Relaxed crystal structures

Ti3ZnN (P4/mbm), relaxed in r2SCAN:
{"group": "P4/mbm", "cell": {"a": 5.757, "c": 4.112}, "sites": [["N", "2a", 0, 0, 0], ["Ti", "2b", 0, 0, 0.5], ["Ti", "4g", 0.2302, 0.7302, 0], ["Zn", "2c", 0, 0.5, 0.5]]}
